Relaxed structures from a DFT study of interstitial C near the interface of SiO2 on 4H-SiC(1-100)

They can include metastable forms and reference structures, such as a clean host or a free molecule. Learned potentials proposed many of the starting structures, and made any amorphous part.

A periodic cell (C161H8O138Si224, charge -4), relaxed in HSE06:
531
Lattice="12.3112 10.0772 0 -12.3112 10.0772 0 -0.1149 0.7693 25.09" pbc="T T T"
C 4.613 7.189 0.142
Si -4.714 5.272 0.184
Si 4.53 5.274 0.18
C 7.782 7.068 0.188
C 1.473 7.188 0.206
H -9.273 10.004 0.216
H 3.037 10.034 0.171
Si -4.673 15.235 0.2
Si 4.529 15.37 0.229
Si -1.601 5.162 0.31
Si 1.465 5.298 0.305
C -1.677 7.051 0.281
C -7.736 7.185 0.275
Si 1.481 15.367 0.343
C 1.482 17.254 0.288
C -4.675 7.042 0.423
Si -1.56 15.218 0.389
C -1.562 17.109 0.403
Si 6.172 7.769 1.046
Si 3.02 2.784 1.129
C -3.168 4.554 1.12
Si -0.099 7.758 1.107
Si 3.045 7.762 1.108
Si 6.093 12.786 1.14
Si 3.027 12.865 1.134
C -6.233 14.646 1.053
C 6.061 14.65 1.068
Si -3.134 2.723 1.226
Si -0.03 2.661 1.165
C -0.031 4.552 1.156
C 3.028 4.682 1.179
Si -6.145 7.729 1.155
Si -3.209 7.718 1.169
Si -9.264 7.755 1.195
Si 9.218 7.756 1.213
C -9.279 9.626 1.246
C -6.161 9.641 1.226
C -3.131 9.644 1.21
C -0.092 9.639 1.187
C 3.042 9.629 1.192
C 9.195 9.65 1.205
C 6.171 9.65 1.169
Si -6.217 12.75 1.153
Si -0.022 12.72 1.171
Si -3.132 12.757 1.242
C -3.158 14.609 1.151
C -0.011 14.607 1.201
C 3.022 14.749 1.218
Si -0.029 17.833 1.223
C -0.079 19.713 1.228
C 1.518 2.095 2.038
Si 1.488 10.264 2.033
Si 4.591 10.28 2.022
C -7.772 12.179 2.017
C 1.527 12.157 2.031
C 4.549 12.174 2.009
C -1.576 2.086 2.08
Si -1.605 10.249 2.102
Si -10.818 10.276 2.072
Si -7.724 10.271 2.061
Si -4.654 10.255 2.115
Si 7.665 10.274 2.1
Si 10.722 10.27 2.119
C -4.683 12.16 2.086
C -1.57 12.151 2.081
C 7.63 12.165 2.067
C 6.151 7.113 2.845
Si -6.209 5.236 2.882
Si -3.144 5.236 2.894
Si -0.048 5.207 2.929
Si 6.109 5.212 2.875
Si 3.037 5.252 2.943
C -0.052 7.107 2.894
C 3.048 7.139 2.9
Si -3.132 15.283 2.932
C -6.224 7.125 2.969
C -3.108 7.123 2.974
Si -0.029 15.275 2.971
Si 3.039 15.328 2.977
C -3.104 17.181 2.961
C -0.031 17.176 2.978
C 3.031 17.213 2.978
Si -1.576 2.713 3.836
Si 1.503 2.712 3.819
C -4.672 4.599 3.8
C -1.593 4.597 3.81
C 1.499 4.603 3.829
C 4.58 4.602 3.801
Si -4.662 7.729 3.832
Si -1.58 7.731 3.829
Si 1.493 7.744 3.79
Si 4.599 7.75 3.77
Si 7.662 7.734 3.815
C -7.735 9.646 3.848
C 1.495 9.632 3.81
C 4.595 9.637 3.8
Si -7.751 12.785 3.804
Si -4.666 12.778 3.838
Si -1.571 12.775 3.837
Si 1.512 12.78 3.815
Si 4.569 12.79 3.798
Si 7.648 12.794 3.822
C -4.671 14.67 3.809
C -1.586 14.666 3.83
C 4.578 14.675 3.824
Si -7.734 7.753 3.851
C -10.821 9.638 3.852
C -4.651 9.625 3.874
C -1.576 9.622 3.86
C 7.668 9.622 3.853
C 10.734 9.621 3.874
C 1.505 14.669 3.863
Si -1.567 17.809 3.858
Si 1.503 17.825 3.864
Si -0.036 0.188 4.747
C -0.037 2.085 4.716
Si -9.275 10.266 4.73
Si -6.196 10.263 4.73
Si -3.111 10.255 4.739
Si -0.034 10.259 4.715
Si 3.043 10.258 4.688
Si 6.122 10.265 4.706
Si 9.201 10.262 4.744
C -9.281 12.163 4.705
C -6.21 12.159 4.696
C -3.112 12.156 4.714
C -0.026 12.157 4.702
C 3.042 12.153 4.696
C 6.11 12.157 4.686
C 9.192 12.158 4.712
Si -4.656 5.231 5.58
Si -1.579 5.227 5.585
Si 1.498 5.226 5.604
Si 4.585 5.225 5.58
C -7.737 7.124 5.629
C -4.649 7.12 5.613
C -1.562 7.116 5.607
C 1.504 7.12 5.581
C 4.597 7.122 5.558
C 7.667 7.116 5.589
Si -4.655 15.3 5.59
Si -1.576 15.301 5.609
Si 1.502 15.304 5.635
Si 4.582 15.307 5.596
C -1.566 17.193 5.628
C 1.502 17.198 5.641
Si -0.038 2.706 6.49
Si 3.033 2.705 6.477
C -3.112 4.595 6.472
C -0.048 4.595 6.487
C 3.045 4.598 6.483
Si -6.184 7.747 6.494
Si -3.104 7.743 6.491
Si -0.033 7.739 6.491
Si 3.053 7.738 6.462
Si 6.131 7.742 6.467
C -9.277 9.633 6.51
C -6.188 9.635 6.502
C -3.096 9.632 6.507
C -0.027 9.628 6.486
C 3.046 9.628 6.464
C 6.131 9.63 6.474
C 9.214 9.63 6.513
Si -6.197 12.778 6.464
Si -3.1 12.779 6.483
Si -0.03 12.783 6.471
Si 3.041 12.782 6.466
Si 6.123 12.783 6.452
Si 9.203 12.784 6.481
C -6.194 14.668 6.461
C -3.109 14.671 6.484
C -0.045 14.674 6.509
C 3.048 14.671 6.506
C 6.118 14.67 6.466
Si -3.106 17.82 6.499
Si -0.034 17.821 6.532
Si 3.045 17.822 6.525
C -0.032 19.709 6.523
Si 4.588 10.258 7.341
C -7.738 12.158 7.327
C -4.645 12.157 7.33
C 1.5 12.154 7.346
C 4.587 12.153 7.315
C 7.659 12.155 7.344
C -1.575 2.086 7.381
C 1.494 2.081 7.37
Si -10.808 10.265 7.416
Si -7.732 10.264 7.384
Si -4.639 10.264 7.378
Si -1.555 10.266 7.387
Si 1.507 10.26 7.362
Si 7.672 10.262 7.371
Si 10.752 10.265 7.42
C -1.547 12.164 7.364
Si -3.105 5.23 8.249
C 3.061 7.116 8.245
C 6.145 7.114 8.232
Si -6.185 15.295 8.233
Si 6.121 15.305 8.233
Si -0.052 5.223 8.27
Si 3.052 5.219 8.272
C -6.17 7.118 8.258
C -3.098 7.121 8.264
C -0.036 7.116 8.271
Si -3.102 15.301 8.269
Si -0.051 15.304 8.298
Si 3.052 15.302 8.293
C -3.098 17.197 8.269
C -0.033 17.197 8.315
C 3.053 17.195 8.305
C -4.655 4.593 9.086
C 1.486 4.588 9.132
C 4.609 4.597 9.145
Si 1.514 7.738 9.132
Si 4.62 7.727 9.125
Si 7.675 7.742 9.147
C -7.724 9.625 9.15
C -4.623 9.631 9.146
C 1.508 9.624 9.136
C 4.6 9.613 9.102
C 7.687 9.629 9.139
Si -7.732 12.781 9.091
Si -4.631 12.775 9.1
Si 1.492 12.769 9.116
Si 4.595 12.78 9.067
Si 7.664 12.783 9.111
C -4.649 14.671 9.097
Si -1.569 2.711 9.164
Si 1.492 2.694 9.15
C -1.593 4.606 9.188
Si -7.69 7.743 9.163
Si -4.632 7.751 9.153
Si -1.576 7.75 9.173
C -10.806 9.634 9.202
C -1.542 9.633 9.158
C 10.772 9.635 9.204
Si -1.542 12.783 9.151
C -1.583 14.677 9.215
C 1.491 14.661 9.154
C 4.61 14.667 9.164
Si -1.581 17.823 9.2
Si 1.516 17.825 9.201
C -3.071 12.149 9.941
C 3.059 12.116 9.893
C 6.109 12.144 9.94
C -6.194 12.15 9.9
Si 3.065 10.219 9.989
Si -6.173 10.273 10.005
Si -3.081 10.278 10.039
Si 6.134 10.262 9.974
C -9.259 12.144 9.963
C 9.19 12.149 10.006
C -0.046 2.108 10.071
Si -9.256 10.253 10.076
Si -0.015 10.258 10.072
Si 9.226 10.266 10.056
C -0.001 12.161 10.082
Si -0.002 20.357 10.156
Si -4.66 5.232 10.832
Si 1.486 5.233 10.897
C -7.631 7.103 10.934
C -4.621 7.127 10.929
C 1.521 7.125 10.897
C 4.665 7.116 10.904
C 7.678 7.131 10.924
Si -4.662 15.298 10.862
Si 1.488 15.301 10.926
Si 4.659 5.214 10.955
Si -1.607 5.277 10.988
C -1.597 7.157 10.973
Si -1.611 15.304 11.041
Si 4.656 15.291 10.976
C -1.611 17.204 10.992
C 1.529 17.192 10.982
Si 3.042 12.762 11.591
C 3.053 4.606 11.695
Si 3.105 7.683 11.745
C 6.148 9.679 11.732
Si -6.135 12.727 11.663
Si -3.122 12.707 11.733
Si 6.074 12.739 11.695
Si -9.286 12.786 11.718
C 3.044 14.644 11.734
C -3.19 4.555 11.76
Si -0.018 7.739 11.796
Si -6.119 7.811 11.832
Si 6.167 7.806 11.801
C 3.084 9.558 11.765
C -6.157 9.667 11.761
C -3.056 9.675 11.82
C 9.239 9.682 11.849
Si 9.216 12.751 11.778
C -6.103 14.626 11.834
C -3.203 14.591 11.801
C 6.213 14.611 11.842
Si -0.053 17.813 11.835
Si 3.149 17.762 11.819
Si -0.042 2.81 11.862
C -0.082 4.694 11.872
Si -3.123 7.823 11.857
C -9.202 9.566 11.853
C 0.001 9.607 11.873
Si -0.011 12.804 11.897
C -0.039 14.695 11.913
Si -3.145 17.881 11.87
C 0.011 19.665 11.955
C -4.637 12.139 12.447
C -7.728 12.177 12.524
C 1.513 2.29 12.57
Si 4.601 10.264 12.618
Si -4.628 10.387 12.63
C 1.622 12.111 12.627
C 4.519 12.151 12.567
C 7.607 12.18 12.616
C -1.572 2.084 12.687
Si 1.586 10.208 12.668
Si -7.674 10.301 12.67
Si 7.66 10.311 12.661
C -1.568 12.142 12.66
Si -1.537 10.28 12.771
Si 10.795 10.285 12.827
Si -10.674 9.931 12.951
O -3.607 4.926 13.119
O 3.224 6.924 13.2
O -3.635 14.797 13.183
O 3.394 16.942 13.243
O -0.018 7.07 13.298
O -0.175 17.11 13.311
Si 3.009 5.308 13.391
O 6.323 7.538 13.43
Si 3.015 15.38 13.442
O -5.894 7.49 13.453
O -3.312 7.553 13.486
Si 7.167 14.507 13.496
O -3.393 17.572 13.485
Si 0.109 5.461 13.59
Si -5.229 14.436 13.564
Si 0.079 15.536 13.596
H -1.605 2.488 13.707
C -10.943 11.573 13.736
H -1.675 12.548 13.674
O 2.122 12.588 13.913
O 7.321 12.896 13.853
H 4.64 9.814 14.023
O 1.594 5.137 14.147
O -4.661 9.726 14.145
H -7.629 9.877 14.085
Si 3.764 12.818 14.102
Si -7.572 13.043 14.108
O 4.146 4.511 14.211
O 1.783 9.724 14.207
O 7.608 9.686 14.165
O 1.575 15.335 14.158
O 1.836 18.919 14.164
Si 7.615 8.05 14.321
Si -4.622 8.113 14.308
O 4.006 14.433 14.321
O -1.437 9.846 14.359
O 10.818 9.804 14.401
O -5.99 13.21 14.387
O 0.685 1.727 14.733
O -5.655 5.085 14.841
O -0.89 5.07 14.803
O -0.894 15.085 14.798
O -5.431 15.467 14.831
O -8.288 12.259 15.312
O 4.194 12.11 15.465
Si 1.814 8.99 15.642
O 2.843 7.732 15.725
Si 1.773 18.76 15.761
O -4.613 7.828 15.904
O 7.615 7.84 15.929
O 0.293 8.523 15.93
Si -1.078 9.392 15.874
Si -1.125 19.476 15.933
O 0.196 18.546 16.085
O 2.706 17.482 16.161
Si -6.123 15.258 16.292
Si -0.951 4.641 16.362
O 5.149 6.428 16.427
O -1.261 13.125 16.444
Si -0.951 14.711 16.363
Si 6.178 15.162 16.379
O -1.306 3.069 16.476
O -7.166 6.308 16.51
O -2.273 8.585 16.558
O -9.96 9.948 16.62
O -2.372 18.7 16.579
Si 4.049 7.518 16.798
O 2.323 10.067 16.755
O -0.788 10.649 16.842
Si -8.148 12.923 16.781
O -6.864 13.896 16.792
O 11.411 10.639 16.925
Si 4.238 12.877 16.89
O 5.559 13.771 16.927
Si -8.224 7.391 17.031
O -7.633 8.928 17.001
O 2.958 3.861 17.099
O 0.467 4.882 17.14
O -2.131 5.425 17.119
O 4.674 9.023 17.059
O 3.012 13.915 17.068
O 0.473 14.956 17.14
O -2.168 15.488 17.064
O -4.797 5.172 17.223
Si -3.734 8.329 17.208
Si 8.503 8.328 17.225
O -4.881 15.238 17.302
Si -0.604 2.01 17.473
Si -0.559 12.085 17.459
Si -8.657 10.077 17.597
O 1.005 12.458 17.643
O 0.957 2.367 17.696
Si 3.637 10.122 17.709
O -8.098 11.6 17.718
Si 1.541 3.871 17.828
Si 1.586 13.964 17.807
O -4.338 9.663 17.934
O 4.208 11.624 17.919
Si -3.467 5.501 18.026
O 7.82 9.607 18.002
Si -3.49 15.576 17.995
O 3.338 7.094 18.197
O -3.61 7.113 18.308
O -3.642 17.18 18.308
O 3.701 17.122 18.555
O -1.163 12.297 18.933
O -1.22 2.202 18.956
O -8.99 9.611 19.104
O -3.407 4.364 19.197
O 3.283 9.557 19.189
O -3.327 14.47 19.179
O 1.891 14.351 19.341
O 1.831 4.265 19.366
Si 3.517 7.984 19.537
Si -4.105 10.216 19.486
Si 8.109 10.185 19.52
O -2.506 9.841 19.602
O 9.683 9.781 19.636
O -4.248 11.895 19.729
Si -8.633 8.149 19.764
O 7.945 11.831 19.772
O 5.04 7.774 20.01
O -0.06 8.371 19.984
Si -3.638 13.33 20.318
Si 8.563 13.304 20.341
O -0.425 18.335 20.325
O -5.115 9.412 20.427
O -7.222 8.157 20.455
O 7.146 9.309 20.542
Si -1.266 9.37 20.527
Si -0.914 12.292 20.533
Si -1.004 2.212 20.553
O 2.418 7.515 20.595
O 2.309 17.863 20.58
Si -1.517 19.475 20.746
Si 1.315 14.478 20.845
Si 1.237 4.378 20.857
O 0.501 5.827 20.956
Si 0.845 7.416 20.964
O -0.572 10.777 20.986
O 0.263 13.268 21.037
O 0.592 15.925 20.961
O -2.398 2.783 21.122
O 0.183 3.174 21.066
Si 6.215 8.061 21.07
O 11.591 10.776 21.071
O -2.296 12.887 21.116
Si 0.816 17.533 21.058
O -5.437 6.524 21.221
O 7.014 6.668 21.291
Si -5.764 8.162 21.435
O -4.434 14.246 21.447
O 7.717 14.13 21.461
O -1.889 8.476 21.653
O 2.457 4.169 21.94
O 9.818 8.923 21.94
O 2.508 14.271 21.951
Si -4.546 5.552 22.165
Si -4.433 15.699 22.189
O -3.035 6.198 22.268
O -3 16.481 22.385
O 0.692 7.954 22.477
O 5.456 8.33 22.47
O -4.368 8.406 22.481
O 0.678 17.989 22.595
Si -2.922 7.795 22.665
O -6.752 8.212 22.775
O 2.949 9.034 23.142
Si -2.862 17.955 23.08
O -9.344 8.965 23.219
Si 2.744 4.514 23.494
Si 2.764 14.617 23.514
Si 1.41 8.815 23.619
Si 4.491 8.929 23.6
O -4.989 5.432 23.737
Si -7.8 8.882 23.724
O -11.533 10.298 23.732
O 0.743 10.312 23.689
O 5.016 10.478 23.728
O -4.948 15.521 23.727
Si 1.437 18.868 23.699
O 4.098 5.416 23.761
O -7.357 10.473 23.799
O 4.091 15.528 23.802
O 1.459 5.426 23.898
O 8.054 8.222 23.902
O -4.677 10.94 23.91
O -1.837 10.946 23.895
O 10.501 10.928 23.925
O 7.664 10.966 23.888
O 1.456 15.498 23.931
H -1.618 5.474 24.006
O -2.026 8.153 24.001
H -1.617 15.574 24.069
O -1.617 18.187 24.091
Si -0.324 1.027 24.599
O 2.85 3.271 24.571
Si -6.145 11.146 24.613
Si -0.355 11.121 24.569
Si 6.189 11.196 24.572
Si -3.258 11.252 24.636
Si 9.082 11.283 24.632
O 2.865 13.355 24.575
O -0.097 2.645 24.787
O -0.108 12.737 24.776
O -6.351 12.768 24.779
O 5.957 12.794 24.76
O -3.241 12.884 24.836
O 9.092 12.897 24.829
